Relaxed surfaces of Pd2Cd3 (P4132)

Miller indices refer to the conventional cell with roughly a = 7.1 Å. A slab's termination, or an adsorbate's site, needn't be the most stable one. Unless it was free, the lattice is the bulk crystal's, which may come from another functional.

A (111) slab (48 Cd and 32 Pd atoms), relaxed in RPBE with the first 30 atoms held:
80
Lattice="10.3146 0 0 0 17.8654 0 0 0 22.8018" pbc="T T F"
Pd 2.056 4.164 10.035
Pd 7.736 5.07 10.035
Pd 0.523 8.631 10.035
Pd 7.213 13.097 10.035
Pd 2.579 14.003 10.035
Pd 5.68 17.563 10.035
Cd 3.868 1.815 10.809
Cd 6.809 2.442 10.809
Cd 4.795 4.676 10.809
Cd 9.025 10.747 10.809
Cd 1.652 11.375 10.809
Cd 9.952 13.608 10.809
Cd 8.461 0 11.401
Cd 0.927 1.606 11.401
Cd 6.084 7.327 11.401
Cd 3.303 8.933 11.401
Cd 6.084 10.538 11.401
Cd 0.927 16.26 11.401
Cd 9.952 4.257 11.993
Cd 1.652 6.49 11.993
Cd 9.025 7.118 11.993
Cd 4.795 13.19 11.993
Cd 6.809 15.423 11.993
Cd 3.868 16.051 11.993
Pd 5.68 0.302 12.766
Pd 2.579 3.862 12.766
Pd 7.213 4.768 12.766
Pd 0.523 9.235 12.766
Pd 7.736 12.795 12.766
Pd 2.056 13.701 12.766
Cd 6.289 13.601 7.315
Cd 3.416 14.655 7.307
Cd 5.827 16.592 7.316
Cd 4.84 1.419 7.831
Cd 6.835 3.733 7.814
Cd 3.659 4.183 7.786
Cd 10.059 10.002 7.796
Cd 1.651 12.38 7.805
Cd 9.075 12.949 7.839
Pd 7.692 1.042 8.588
Pd 2.144 1.797 8.646
Pd 7.364 10.645 8.605
Pd 0.549 15.083 8.555
Pd 5.501 6.196 8.664
Pd 2.576 9.881 8.673
Cd 9.811 3.061 8.894
Cd 2.715 6.977 8.898
Cd 8.005 7.804 8.889
Cd 4.597 11.771 8.994
Cd 8.225 15.927 8.984
Cd 2.791 16.998 9.031
Pd 0.001 0.031 9.267
Pd 5.173 8.913 9.27
Pd 5.155 14.891 9.644
Pd 10.31 5.957 9.691
Pd 5.153 2.976 13.111
Pd 10.312 11.907 13.158
Pd 0.015 0.02 13.531
Pd 5.158 8.902 13.535
Cd 7.948 9.8 13.771
Cd 3.067 10.872 13.818
Cd 9.754 15.027 13.808
Cd 2.848 1.129 13.913
Cd 7.873 1.956 13.904
Cd 4.654 5.871 13.907
Pd 0.343 2.736 14.138
Pd 7.734 16.917 14.129
Pd 7.301 7.136 14.156
Pd 2.534 7.891 14.214
Pd 5.707 11.716 14.247
Pd 2.206 16.154 14.197
Cd 8.816 4.75 15.016
Cd 1.678 5.2 14.988
Cd 9.997 7.514 14.971
Cd 3.918 13.849 14.963
Cd 6.808 14.418 14.997
Cd 4.901 16.796 15.006
Cd 0.67 10.206 15.486
Cd 8.573 12.143 15.495
Cd 1.132 13.198 15.487

A (111) slab (48 Cd and 32 Pd atoms), relaxed in RPBE with the first 49 atoms held:
80
Lattice="10.3146 0 0 0 17.8654 0 0 0 22.8018" pbc="T T F"
Cd 6.289 13.601 6.065
Cd 3.416 14.655 6.057
Cd 5.827 16.592 6.066
Cd 3.659 4.183 6.536
Cd 10.059 10.002 6.546
Cd 4.84 1.419 6.581
Cd 6.835 3.733 6.564
Cd 1.651 12.38 6.555
Cd 9.075 12.949 6.589
Pd 7.692 1.042 7.338
Pd 0.549 15.083 7.305
Pd 2.144 1.797 7.396
Pd 5.501 6.196 7.414
Pd 2.576 9.881 7.423
Pd 7.364 10.645 7.355
Cd 9.811 3.061 7.644
Cd 2.715 6.977 7.648
Cd 8.005 7.804 7.639
Cd 4.597 11.771 7.744
Cd 8.225 15.927 7.734
Cd 2.791 16.998 7.781
Pd 0.001 0.031 8.017
Pd 5.173 8.913 8.02
Pd 10.31 5.957 8.441
Pd 5.155 14.891 8.394
Pd 2.056 4.164 8.785
Pd 7.736 5.07 8.785
Pd 0.523 8.631 8.785
Pd 7.213 13.097 8.785
Pd 2.579 14.003 8.785
Pd 5.68 17.563 8.785
Cd 3.868 1.815 9.559
Cd 6.809 2.442 9.559
Cd 4.795 4.676 9.559
Cd 9.025 10.747 9.559
Cd 1.652 11.375 9.559
Cd 9.952 13.608 9.559
Cd 8.461 0 10.151
Cd 0.927 1.606 10.151
Cd 6.084 7.327 10.151
Cd 3.303 8.933 10.151
Cd 6.084 10.538 10.151
Cd 0.927 16.26 10.151
Cd 9.952 4.257 10.743
Cd 1.652 6.49 10.743
Cd 9.025 7.118 10.743
Cd 4.795 13.19 10.743
Cd 6.809 15.423 10.743
Cd 3.868 16.051 10.743
Pd 5.688 0.374 11.439
Pd 7.167 4.698 11.449
Pd 2.507 3.764 11.461
Pd 0.568 9.173 11.489
Pd 7.844 12.885 11.469
Pd 2.007 13.817 11.497
Pd 5.089 2.996 11.892
Pd 0.063 11.861 11.894
Pd 0.012 0.022 12.284
Pd 5.172 8.896 12.282
Cd 7.967 9.756 12.515
Cd 3.129 10.874 12.59
Cd 9.761 15.054 12.579
Cd 2.823 1.139 12.694
Cd 7.841 1.959 12.66
Cd 4.657 5.866 12.665
Pd 0.297 2.732 12.903
Pd 7.295 7.087 12.877
Pd 5.792 11.733 12.934
Pd 7.716 16.941 12.859
Pd 2.553 7.863 12.977
Pd 2.232 16.199 12.97
Cd 8.768 4.74 13.733
Cd 1.697 5.161 13.702
Cd 10 7.479 13.712
Cd 3.936 13.859 13.669
Cd 6.826 14.426 13.729
Cd 4.93 16.845 13.704
Cd 0.71 10.165 14.2
Cd 8.591 12.128 14.189
Cd 1.16 13.169 14.209

A (111) slab with H added as an adsorbate (48 Cd, 1 H and 32 Pd atoms), relaxed in RPBE with the first 49 atoms held:
81
Lattice="10.3146 0 0 0 17.8654 0 0 0 22.8018" pbc="T T F"
Cd 6.289 13.601 6.065
Cd 3.416 14.655 6.057
Cd 5.827 16.592 6.066
Cd 3.659 4.183 6.536
Cd 10.059 10.002 6.546
Cd 4.84 1.419 6.581
Cd 6.835 3.733 6.564
Cd 1.651 12.38 6.555
Cd 9.075 12.949 6.589
Pd 7.692 1.042 7.338
Pd 0.549 15.083 7.305
Pd 2.144 1.797 7.396
Pd 5.501 6.196 7.414
Pd 2.576 9.881 7.423
Pd 7.364 10.645 7.355
Cd 9.811 3.061 7.644
Cd 2.715 6.977 7.648
Cd 8.005 7.804 7.639
Cd 4.597 11.771 7.744
Cd 8.225 15.927 7.734
Cd 2.791 16.998 7.781
Pd 0.001 0.031 8.017
Pd 5.173 8.913 8.02
Pd 10.31 5.957 8.441
Pd 5.155 14.891 8.394
Pd 2.056 4.164 8.785
Pd 7.736 5.07 8.785
Pd 0.523 8.631 8.785
Pd 7.213 13.097 8.785
Pd 2.579 14.003 8.785
Pd 5.68 17.563 8.785
Cd 3.868 1.815 9.559
Cd 6.809 2.442 9.559
Cd 4.795 4.676 9.559
Cd 9.025 10.747 9.559
Cd 1.652 11.375 9.559
Cd 9.952 13.608 9.559
Cd 8.461 0 10.151
Cd 0.927 1.606 10.151
Cd 6.084 7.327 10.151
Cd 3.303 8.933 10.151
Cd 6.084 10.538 10.151
Cd 0.927 16.26 10.151
Cd 9.952 4.257 10.743
Cd 1.652 6.49 10.743
Cd 9.025 7.118 10.743
Cd 4.795 13.19 10.743
Cd 6.809 15.423 10.743
Cd 3.868 16.051 10.743
Pd 5.695 0.371 11.435
Pd 7.168 4.708 11.448
Pd 2.515 3.798 11.472
Pd 0.536 9.136 11.499
Pd 7.87 12.892 11.471
Pd 2.019 13.814 11.505
Pd 5.095 2.988 11.896
Pd 0.087 11.84 11.902
Pd 0.017 0.025 12.283
Pd 5.169 8.925 12.334
Cd 7.962 9.774 12.512
Cd 3.124 10.95 12.52
Cd 4.639 5.78 12.645
Cd 9.774 15.066 12.594
Cd 2.819 1.158 12.702
Cd 7.833 1.962 12.667
Pd 0.289 2.731 12.904
Pd 7.295 7.093 12.88
Pd 7.72 16.946 12.862
Pd 2.564 7.905 13.017
Pd 5.801 11.77 12.951
Pd 2.236 16.211 12.973
H 4.219 8.021 13.545
Cd 8.759 4.748 13.739
Cd 1.659 5.156 13.719
Cd 9.988 7.48 13.725
Cd 3.942 13.896 13.688
Cd 6.839 14.435 13.735
Cd 4.936 16.859 13.708
Cd 0.762 10.16 14.194
Cd 8.629 12.148 14.183
Cd 1.173 13.178 14.221

A (111) slab with H added as an adsorbate (48 Cd, 1 H and 32 Pd atoms), relaxed in RPBE with the first 49 atoms held:
81
Lattice="10.3146 0 0 0 17.8654 0 0 0 22.8018" pbc="T T F"
Cd 6.289 13.601 6.065
Cd 3.416 14.655 6.057
Cd 5.827 16.592 6.066
Cd 3.659 4.183 6.536
Cd 10.059 10.002 6.546
Cd 4.84 1.419 6.581
Cd 6.835 3.733 6.564
Cd 1.651 12.38 6.555
Cd 9.075 12.949 6.589
Pd 7.692 1.042 7.338
Pd 0.549 15.083 7.305
Pd 2.144 1.797 7.396
Pd 5.501 6.196 7.414
Pd 2.576 9.881 7.423
Pd 7.364 10.645 7.355
Cd 9.811 3.061 7.644
Cd 2.715 6.977 7.648
Cd 8.005 7.804 7.639
Cd 4.597 11.771 7.744
Cd 8.225 15.927 7.734
Cd 2.791 16.998 7.781
Pd 0.001 0.031 8.017
Pd 5.173 8.913 8.02
Pd 10.31 5.957 8.441
Pd 5.155 14.891 8.394
Pd 2.056 4.164 8.785
Pd 7.736 5.07 8.785
Pd 0.523 8.631 8.785
Pd 7.213 13.097 8.785
Pd 2.579 14.003 8.785
Pd 5.68 17.563 8.785
Cd 3.868 1.815 9.559
Cd 6.809 2.442 9.559
Cd 4.795 4.676 9.559
Cd 9.025 10.747 9.559
Cd 1.652 11.375 9.559
Cd 9.952 13.608 9.559
Cd 8.461 0 10.151
Cd 0.927 1.606 10.151
Cd 6.084 7.327 10.151
Cd 3.303 8.933 10.151
Cd 6.084 10.538 10.151
Cd 0.927 16.26 10.151
Cd 9.952 4.257 10.743
Cd 1.652 6.49 10.743
Cd 9.025 7.118 10.743
Cd 4.795 13.19 10.743
Cd 6.809 15.423 10.743
Cd 3.868 16.051 10.743
Pd 7.164 4.712 11.443
Pd 5.644 0.366 11.456
Pd 2.506 3.774 11.46
Pd 0.533 9.186 11.488
Pd 7.832 12.871 11.469
Pd 2.054 13.83 11.506
Pd 5.098 3.006 11.896
Pd 0.077 11.897 11.897
Pd 0.008 0.028 12.331
Pd 5.169 8.903 12.286
Cd 7.963 9.771 12.513
Cd 9.748 15.037 12.549
Cd 3.128 10.896 12.561
Cd 2.913 1.189 12.673
Cd 7.833 1.965 12.652
Cd 4.65 5.882 12.661
Pd 0.287 2.757 12.921
Pd 7.293 7.099 12.878
Pd 7.708 16.941 12.856
Pd 2.543 7.89 12.969
Pd 5.789 11.74 12.959
Pd 2.21 16.208 13.023
H 1.289 17.607 13.541
Cd 8.759 4.76 13.735
Cd 1.697 5.178 13.703
Cd 9.996 7.497 13.711
Cd 3.948 13.868 13.691
Cd 6.836 14.414 13.74
Cd 4.953 16.818 13.728
Cd 0.738 10.183 14.187
Cd 8.618 12.133 14.193
Cd 1.17 13.196 14.216
